Relaxed structures from a DFT study of Cr on Al's site in InAl7N8 (Cm)

They can include metastable forms and reference structures, such as a clean host or a free molecule. Learned potentials proposed many of the starting structures, and made any amorphous part.

A periodic cell (Al27CrIn4N32, charge -2, net moment 5 μB), relaxed in HSE06:
64
Lattice="-5.0701 6.3149 5.4776 5.0701 6.3149 -5.4776 -5.1002 6.3149 -5.4806" pbc="T T T"
Al -0.04 11.024 -8.193
N -0.736 9.433 -7.459
Al -2.619 9.48 -7.321
Al -2.521 12.619 -7.294
Al -2.678 15.801 -7.305
N -0.698 12.386 -7.163
N 1.909 6.306 -5.452
N -3.155 9.482 -5.469
In -0.025 9.513 -5.505
N 2.071 9.498 -5.477
In -5.072 6.351 -5.422
Al -5.124 9.471 -5.437
N -3.012 12.639 -5.45
Al -0.045 12.618 -5.447
Al -5.126 15.802 -5.428
N -3.194 15.783 -5.426
N -5.835 8.04 -4.586
N -0.624 7.784 -4.524
Al -2.508 7.898 -4.532
Al 2.517 7.91 -4.516
N -5.757 10.96 -4.484
Al -2.556 11.06 -4.515
Al -2.554 14.208 -4.517
N -5.76 14.32 -4.474
N -5.762 17.263 -4.465
N -0.686 11.153 -4.423
Al -0.018 4.735 -2.751
N -3.176 4.712 -2.723
N 1.88 4.745 -2.726
N -2.901 7.931 -2.735
Al -0.078 7.877 -2.74
N 1.846 7.869 -2.705
Al -5.118 11.041 -2.73
N -3.189 11.053 -2.703
Al -0.029 11.088 -2.699
Al -5.098 14.22 -2.735
N -3.183 14.231 -2.704
Cr -5.022 7.873 -2.6
N -0.693 6.28 -1.966
N -5.949 9.671 -1.911
N -0.709 12.636 -1.921
Al -2.497 3.167 -1.817
N -0.582 3.166 -1.827
Al -2.597 6.332 -1.847
Al -2.478 9.478 -1.832
N -0.549 9.497 -1.789
Al -7.583 12.623 -1.839
Al -2.593 12.638 -1.81
N -5.663 12.659 -1.839
In -5.067 9.412 -0.087
N -3.139 6.318 0.029
In -0.001 6.323 -0.017
N -2.949 9.481 0.009
N -8.028 12.63 -0.007
Al -5.1 12.608 0.011
Al -2.54 7.9 0.95
Al -7.598 11.046 0.942
Al -2.539 4.74 0.957
N -5.752 7.777 1.032
N -5.722 11.13 0.986
Al -2.542 11.053 0.955
N -3.209 4.781 2.748
Al -5.099 7.877 2.767
N -3.179 7.878 2.763

A periodic cell (Al27CrIn4N32, charge -3, net moment 4 μB), relaxed in HSE06:
64
Lattice="-5.0701 6.3149 5.4776 5.0701 6.3149 -5.4776 -5.1002 6.3149 -5.4806" pbc="T T T"
Al -0.017 11.039 -8.176
N -0.725 9.445 -7.452
Al -2.611 9.477 -7.317
Al -2.499 12.635 -7.293
Al -2.815 15.815 -7.305
N -0.658 12.452 -7.204
N -3.144 9.474 -5.464
In -0.016 9.515 -5.494
N 2.081 9.492 -5.463
N -3.003 12.646 -5.458
N 1.922 6.312 -5.438
In -5.052 6.367 -5.426
Al -5.114 9.475 -5.426
N -3.271 15.775 -5.419
Al -2.487 7.869 -4.561
N -0.611 7.767 -4.544
Al 2.541 7.913 -4.495
N -5.799 8.042 -4.548
N -5.747 10.975 -4.505
Al -2.553 11.069 -4.52
N -0.689 11.179 -4.461
Al -2.575 14.223 -4.511
N -5.737 14.278 -4.447
N -5.712 17.313 -4.434
Al -0.004 4.712 -2.778
N -2.897 7.851 -2.783
Al -0.101 7.858 -2.751
N -3.156 4.691 -2.72
N 1.896 4.751 -2.703
N 1.819 7.851 -2.712
Al -5.136 11.018 -2.732
N -3.189 11.059 -2.715
Al -0.089 11.091 -2.716
Al -5.091 14.214 -2.717
N -3.188 14.231 -2.681
Cr -4.975 8.133 -2.545
N -0.692 6.253 -1.986
N -6.146 9.729 -2.001
N -0.726 12.636 -1.903
Al -2.485 3.157 -1.805
N -0.57 3.163 -1.813
Al -2.586 6.3 -1.845
Al -2.595 9.421 -1.789
N -0.584 9.479 -1.821
Al -7.585 12.601 -1.843
Al -2.604 12.63 -1.802
N -5.662 12.652 -1.835
In -4.993 9.312 -0.214
N -3.12 6.311 0.034
In 0.012 6.322 -0.043
Al -5.106 6.381 0.01
N -8.014 12.6 -0.014
Al -5.089 12.571 0.009
N -2.746 9.513 0.107
Al -0.135 9.488 0.06
Al -7.582 11.002 0.922
N -5.69 11.057 0.943
Al -2.533 4.736 0.977
Al -2.517 7.896 0.97
Al -2.491 11.081 0.992
N -5.794 7.791 1.078
N -3.287 4.816 2.731
Al -5.105 7.872 2.775
N -3.178 7.872 2.78

A periodic cell (Al27CrIn4N32, charge +3), relaxed in DD-RSH-CAM:
64
Lattice="-5.0701 6.3149 5.4776 5.0701 6.3149 -5.4776 -5.1002 6.3149 -5.4806" pbc="T T T"
Al -0.007 10.97 -8.25
N -0.733 9.486 -7.424
N -0.574 12.76 -7.376
Al -2.623 9.479 -7.322
Al -2.611 12.646 -7.317
Al -2.72 15.771 -7.302
N -2.99 6.317 -5.474
N 2.137 9.447 -5.453
Al -5.082 9.534 -5.473
N -3.171 9.482 -5.457
In 0.013 9.476 -5.483
In -5.091 12.638 -5.488
N -2.969 12.631 -5.49
N -3.157 15.791 -5.461
Al -0.041 6.315 -5.439
N 1.929 6.326 -5.44
Al -5.126 15.773 -5.44
Al -2.54 7.903 -4.625
N -0.693 7.793 -4.47
Al 2.452 7.882 -4.501
N -5.745 10.93 -4.457
Al -2.528 11.063 -4.537
N -0.654 11.167 -4.483
Al -2.551 14.207 -4.523
N -5.745 14.313 -4.465
N -5.761 17.259 -4.475
N -5.687 7.986 -4.31
Al -5.061 11.089 -2.757
N -3.194 4.708 -2.713
Al -0.034 4.764 -2.723
N 1.892 4.768 -2.713
Cr -5.098 7.903 -2.715
N -3.363 7.926 -2.728
Al -0.065 7.879 -2.727
N 1.855 7.881 -2.713
N -3.179 11.049 -2.721
Al -0.023 11.077 -2.733
Al -5.102 14.229 -2.722
N -3.191 14.229 -2.72
N -0.76 6.326 -1.956
N -5.73 9.335 -2.017
N -0.718 12.644 -1.951
Al -2.498 3.133 -1.819
N -0.578 3.158 -1.801
Al -2.616 6.234 -1.781
N -0.6 9.477 -1.82
Al -2.488 9.569 -1.784
Al -7.587 12.63 -1.837
N -5.668 12.61 -1.81
Al -2.608 12.658 -1.824
N -3.153 6.304 0.036
In -5.051 9.467 0.05
N -2.965 9.477 0.007
In 0.028 12.579 -0.036
Al -5.07 6.339 0.117
Al -7.613 11.054 0.949
Al -2.525 4.715 0.971
N -5.741 7.795 1.023
Al -2.515 7.897 0.961
Al -2.537 11.06 0.963
N -5.741 11.157 0.999
N -3.161 4.737 2.776
Al -5.076 7.883 2.769
N -3.163 7.877 2.76

A periodic cell (Al27CrIn4N32, charge +2, net moment 1 μB), relaxed in DD-RSH-CAM:
64
Lattice="-5.0701 6.3149 5.4776 5.0701 6.3149 -5.4776 -5.1002 6.3149 -5.4806" pbc="T T T"
Al -0.017 10.996 -8.238
N -0.731 9.484 -7.434
Al -2.621 9.474 -7.316
Al -2.574 12.634 -7.313
N -0.562 12.708 -7.343
Al -2.688 15.779 -7.31
N -2.993 6.314 -5.478
Al -5.094 9.52 -5.465
N -3.17 9.476 -5.456
In 0.001 9.471 -5.485
N 2.12 9.459 -5.464
N -2.974 12.631 -5.488
N -3.162 15.788 -5.465
Al -0.042 6.317 -5.445
N 1.922 6.32 -5.449
Al -5.127 15.778 -5.447
Al -2.548 7.892 -4.585
N -0.687 7.787 -4.47
Al 2.475 7.888 -4.518
N -5.75 10.942 -4.469
Al -2.538 11.059 -4.536
N -0.662 11.165 -4.481
Al -2.553 14.207 -4.525
N -5.751 14.317 -4.471
N -5.76 17.259 -4.478
N -5.729 8.018 -4.375
Al -5.075 11.072 -2.756
N -3.19 4.711 -2.721
Al -0.026 4.757 -2.729
N 1.899 4.762 -2.717
Cr -5.111 7.911 -2.732
N -3.295 7.917 -2.725
Al -0.042 7.876 -2.731
N 1.881 7.876 -2.717
N -3.181 11.041 -2.722
Al -0.023 11.073 -2.735
Al -5.104 14.23 -2.727
N -3.191 14.227 -2.72
N -0.743 6.32 -1.967
N -5.777 9.395 -2.025
N -0.717 12.642 -1.954
Al -2.499 3.143 -1.825
N -0.577 3.156 -1.809
Al -2.611 6.263 -1.805
Al -2.497 9.523 -1.804
N -0.595 9.472 -1.826
Al -7.589 12.628 -1.838
N -5.667 12.616 -1.819
Al -2.608 12.646 -1.829
N -3.156 6.313 0.025
In 0.007 6.323 -0.015
In -5.064 9.468 0.028
N -2.973 9.473 0.002
In 0.019 12.596 -0.029
Al -5.088 6.329 0.081
Al -7.617 11.05 0.943
Al -2.53 4.728 0.956
N -5.742 7.792 1.011
Al -2.526 7.897 0.958
Al -2.538 11.052 0.951
N -5.74 11.156 0.995
N -3.167 4.743 2.763
Al -5.08 7.881 2.756
N -3.167 7.877 2.761

A periodic cell (Al27CrIn4N32, charge +1, net moment 2 μB), relaxed in DD-RSH-CAM:
64
Lattice="-5.0701 6.3149 5.4776 5.0701 6.3149 -5.4776 -5.1002 6.3149 -5.4806" pbc="T T T"
Al -0.025 11.013 -8.202
N -0.73 9.476 -7.422
Al -2.621 9.472 -7.298
Al -2.544 12.625 -7.292
N -0.591 12.653 -7.293
Al -2.656 15.787 -7.29
N -2.976 6.317 -5.459
In 0.002 9.474 -5.472
N 2.117 9.466 -5.452
In -5.089 12.635 -5.474
N -2.976 12.63 -5.464
Al -0.033 6.316 -5.426
N 1.927 6.318 -5.435
Al -5.102 9.496 -5.442
N -3.163 9.475 -5.439
Al -0.02 12.634 -5.401
Al -5.12 15.784 -5.424
N -3.159 15.789 -5.441
N -0.671 7.787 -4.455
Al -2.542 7.895 -4.534
Al 2.507 7.892 -4.506
N -5.746 10.94 -4.454
Al -2.539 11.058 -4.515
N -0.663 11.163 -4.458
Al -2.547 14.205 -4.509
N -5.75 14.319 -4.453
N -5.752 17.26 -4.457
N -5.741 8.005 -4.425
N -3.187 4.716 -2.699
Al -0.023 4.755 -2.712
N 1.896 4.756 -2.699
Cr -5.127 7.915 -2.708
N -3.229 7.914 -2.705
Al -0.032 7.876 -2.712
N 1.894 7.876 -2.697
N -3.18 11.038 -2.702
Al -5.084 11.057 -2.726
Al -0.018 11.072 -2.715
Al -5.103 14.228 -2.711
N -3.187 14.227 -2.701
N -5.79 9.451 -1.959
N -0.725 6.316 -1.947
N -0.713 12.635 -1.943
Al -2.498 3.15 -1.811
N -0.578 3.157 -1.798
Al -2.606 6.296 -1.804
Al -2.492 9.494 -1.806
N -0.579 9.476 -1.802
Al -7.582 12.632 -1.816
N -5.662 12.623 -1.801
Al -2.603 12.638 -1.814
N -3.147 6.312 0.042
In -5.058 9.473 0.03
N -2.957 9.475 0.016
In -10.147 12.614 -0.007
Al -2.526 4.73 0.972
N -5.737 7.787 1.025
Al -2.526 7.898 0.97
Al -7.615 11.055 0.968
Al -2.531 11.051 0.971
N -5.738 11.16 1.019
N -3.166 4.751 2.782
Al -5.083 7.879 2.769
N -3.168 7.876 2.776

A periodic cell (Al27CrIn4N32, net moment 3 μB), relaxed in DD-RSH-CAM:
64
Lattice="-5.0701 6.3149 5.4776 5.0701 6.3149 -5.4776 -5.1002 6.3149 -5.4806" pbc="T T T"
Al -0.026 10.997 -8.182
N -0.733 9.447 -7.427
Al -2.618 9.468 -7.298
Al -2.516 12.597 -7.272
Al -2.64 15.809 -7.292
N -0.599 12.513 -7.211
In -5.086 6.326 -5.471
N -2.976 6.321 -5.46
In -0.011 9.483 -5.476
N 2.095 9.484 -5.463
In -5.089 12.644 -5.475
Al -0.032 6.317 -5.432
N 1.923 6.316 -5.439
Al -5.109 9.496 -5.446
N -3.156 9.476 -5.441
N -2.983 12.631 -5.45
Al -0.024 12.605 -5.398
Al -5.119 15.794 -5.422
N -3.164 15.789 -5.436
N -0.656 7.787 -4.458
Al -2.538 7.894 -4.508
Al 2.524 7.908 -4.526
N -5.77 8.044 -4.509
N -5.748 10.954 -4.464
Al -2.546 11.055 -4.504
Al -2.543 14.206 -4.509
N -5.754 14.327 -4.456
N -5.749 17.266 -4.45
N -0.674 11.149 -4.43
N -3.18 4.714 -2.704
N 1.895 4.747 -2.703
Al -0.019 4.752 -2.724
Cr -5.148 7.896 -2.693
N -3.158 7.899 -2.695
Al -0.013 7.874 -2.714
N 1.926 7.869 -2.693
N -3.185 11.036 -2.697
Al -5.1 11.06 -2.723
Al -0.023 11.07 -2.7
Al -5.1 14.221 -2.716
N -3.183 14.226 -2.701
N -0.702 6.311 -1.95
N -5.829 9.547 -1.951
N -0.714 12.636 -1.942
Al -2.497 3.158 -1.814
N -0.578 3.165 -1.814
Al -2.594 6.306 -1.811
Al -2.495 9.471 -1.813
N -0.572 9.471 -1.794
Al -7.586 12.633 -1.816
N -5.665 12.642 -1.805
Al -2.602 12.632 -1.815
N -3.141 6.315 0.045
In -5.073 9.478 -0.003
N -2.964 9.476 0.016
Al -2.528 4.736 0.969
N -5.733 7.783 1.015
Al -2.533 7.902 0.969
Al -7.613 11.058 0.964
Al -2.531 11.05 0.969
N -5.736 11.163 1.013
N -3.183 4.764 2.774
Al -5.09 7.881 2.762
N -3.175 7.876 2.777

A periodic cell (Al27CrIn4N32, charge -1, net moment 4 μB), relaxed in DD-RSH-CAM:
64
Lattice="-5.0701 6.3149 5.4776 5.0701 6.3149 -5.4776 -5.1002 6.3149 -5.4806" pbc="T T T"
Al -0.038 11.006 -8.196
N -0.74 9.441 -7.452
Al -2.625 9.467 -7.312
Al -2.515 12.597 -7.286
Al -2.639 15.819 -7.298
N -0.639 12.443 -7.202
In -5.088 6.329 -5.474
N -2.973 6.317 -5.473
Al -0.044 6.313 -5.45
N 1.899 6.303 -5.458
N -3.161 9.475 -5.454
In -0.031 9.49 -5.5
N 2.067 9.497 -5.482
In -5.093 12.636 -5.483
N -2.996 12.631 -5.454
Al -0.044 12.607 -5.432
Al -5.123 15.792 -5.433
N -3.181 15.789 -5.436
Al 2.52 7.905 -4.551
N -5.833 8.026 -4.628
N -0.641 7.789 -4.477
Al -2.527 7.89 -4.51
N -5.754 10.952 -4.477
Al -2.553 11.054 -4.515
Al -2.545 14.208 -4.524
N -5.762 14.32 -4.473
N -5.753 17.26 -4.469
N -0.681 11.149 -4.44
N -3.181 4.717 -2.718
N 1.89 4.742 -2.72
Al -0.016 4.757 -2.735
Cr -5.097 7.884 -2.66
N -3.023 7.911 -2.695
Al -0.018 7.873 -2.722
N 1.917 7.875 -2.707
N -3.188 11.038 -2.708
Al -5.113 11.065 -2.725
Al -0.026 11.076 -2.715
Al -5.104 14.226 -2.735
N -3.186 14.229 -2.713
N -0.691 6.304 -1.952
N -0.721 12.627 -1.958
N -5.876 9.648 -1.904
Al -2.501 3.164 -1.824
N -0.586 3.173 -1.845
Al -2.584 6.316 -1.825
Al -2.481 9.471 -1.815
N -0.557 9.482 -1.801
Al -7.589 12.633 -1.829
Al -2.604 12.631 -1.824
N -5.669 12.665 -1.828
Al -0.032 3.161 0.019
N -3.148 6.313 0.034
In -5.076 9.47 -0.025
N -2.966 9.478 0.014
Al -2.534 4.735 0.956
N -5.739 7.785 1.006
Al -2.541 7.898 0.953
Al -7.611 11.055 0.953
Al -2.531 11.053 0.955
N -5.737 11.165 1.012
N -3.197 4.774 2.755
Al -5.101 7.875 2.754
N -3.184 7.876 2.762

A periodic cell (Al27CrIn4N32, charge -2, net moment 5 μB), relaxed in DD-RSH-CAM:
64
Lattice="-5.0701 6.3149 5.4776 5.0701 6.3149 -5.4776 -5.1002 6.3149 -5.4806" pbc="T T T"
Al -0.045 11.015 -8.193
N -0.735 9.432 -7.46
Al -2.616 9.474 -7.318
Al -2.521 12.61 -7.291
Al -2.679 15.813 -7.301
N -0.702 12.366 -7.163
Al -0.032 6.296 -5.463
N 1.907 6.304 -5.455
N -3.152 9.479 -5.465
In -0.027 9.509 -5.507
N 2.072 9.497 -5.477
Al -0.051 12.631 -5.454
In -5.08 6.346 -5.435
Al -5.127 9.469 -5.439
N -3.014 12.641 -5.447
Al -5.133 15.796 -5.43
N -3.203 15.785 -5.424
N -5.823 8.034 -4.592
N -0.618 7.784 -4.518
Al -2.5 7.889 -4.534
Al 2.532 7.908 -4.522
N -5.755 10.958 -4.484
Al -2.552 11.063 -4.52
Al -2.555 14.21 -4.517
N -5.763 14.317 -4.472
N -5.756 17.261 -4.466
N -0.683 11.157 -4.431
Al -0.014 4.739 -2.751
N -3.178 4.714 -2.723
N 1.883 4.736 -2.728
N -2.884 7.922 -2.74
Al -0.065 7.87 -2.738
N 1.864 7.874 -2.706
N -3.188 11.043 -2.708
Al -5.121 11.053 -2.73
Al -0.032 11.088 -2.709
Al -5.101 14.223 -2.734
N -3.185 14.229 -2.703
Cr -5.05 7.912 -2.567
N -0.686 6.28 -1.963
N -5.963 9.717 -1.894
N -0.717 12.631 -1.931
Al -2.497 3.166 -1.817
N -0.583 3.17 -1.832
Al -2.585 6.33 -1.847
Al -2.477 9.467 -1.827
N -0.549 9.497 -1.796
Al -7.583 12.626 -1.837
Al -2.599 12.631 -1.814
N -5.665 12.666 -1.84
In -5.07 9.408 -0.083
N -3.137 6.313 0.027
In -0.003 6.322 -0.015
N -2.948 9.483 0.014
N -8.035 12.623 -0.006
Al -2.541 7.899 0.946
Al -7.596 11.045 0.943
Al -2.535 4.738 0.956
N -5.758 7.778 1.04
N -5.721 11.133 0.99
Al -2.534 11.053 0.955
N -3.216 4.787 2.744
Al -5.102 7.874 2.768
N -3.182 7.878 2.761

A periodic cell (Al27CrIn4N32, charge -3, net moment 4 μB), relaxed in DD-RSH-CAM:
64
Lattice="-5.0701 6.3149 5.4776 5.0701 6.3149 -5.4776 -5.1002 6.3149 -5.4806" pbc="T T T"
Al -0.018 11.035 -8.171
N -0.725 9.443 -7.452
Al -2.609 9.475 -7.32
Al -2.502 12.626 -7.287
Al -2.814 15.821 -7.307
N -0.664 12.439 -7.194
N -3.143 9.471 -5.466
In -0.017 9.515 -5.492
N 2.083 9.492 -5.463
N -3.006 12.643 -5.455
N 1.926 6.31 -5.438
In -5.055 6.364 -5.434
Al -5.117 9.476 -5.436
N -3.271 15.776 -5.419
Al -2.479 7.864 -4.562
N -5.793 8.045 -4.555
N -0.607 7.765 -4.541
Al 2.547 7.914 -4.498
N -5.746 10.969 -4.504
Al -2.554 11.068 -4.519
N -0.692 11.178 -4.457
Al -2.576 14.22 -4.511
N -5.734 14.278 -4.443
N -5.704 17.315 -4.428
Al -0.004 4.714 -2.78
N -2.894 7.844 -2.79
Al -0.093 7.856 -2.751
N -3.156 4.69 -2.718
N 1.895 4.748 -2.705
N 1.828 7.85 -2.712
Al -5.149 11.033 -2.729
N -3.198 11.054 -2.716
Al -0.09 11.09 -2.717
Al -5.092 14.216 -2.715
N -3.19 14.23 -2.681
Cr -4.992 8.15 -2.558
N -0.686 6.254 -1.986
N -6.153 9.743 -2.003
N -0.729 12.634 -1.91
Al -2.486 3.155 -1.805
N -0.572 3.164 -1.818
Al -2.576 6.298 -1.848
Al -2.596 9.414 -1.781
N -0.583 9.476 -1.821
Al -7.589 12.604 -1.841
Al -2.605 12.627 -1.805
N -5.666 12.66 -1.831
In -4.993 9.323 -0.21
N -3.115 6.31 0.032
In 0.009 6.321 -0.039
Al -5.109 6.379 0.013
N -8.015 12.601 -0.015
Al -5.087 12.574 0.012
N -2.726 9.514 0.114
Al -0.138 9.488 0.065
Al -7.584 11.005 0.923
N -5.693 11.065 0.947
Al -2.532 4.735 0.976
Al -2.512 7.899 0.971
Al -2.481 11.078 0.995
N -5.798 7.79 1.076
N -3.291 4.819 2.729
Al -5.11 7.871 2.769
N -3.182 7.872 2.779
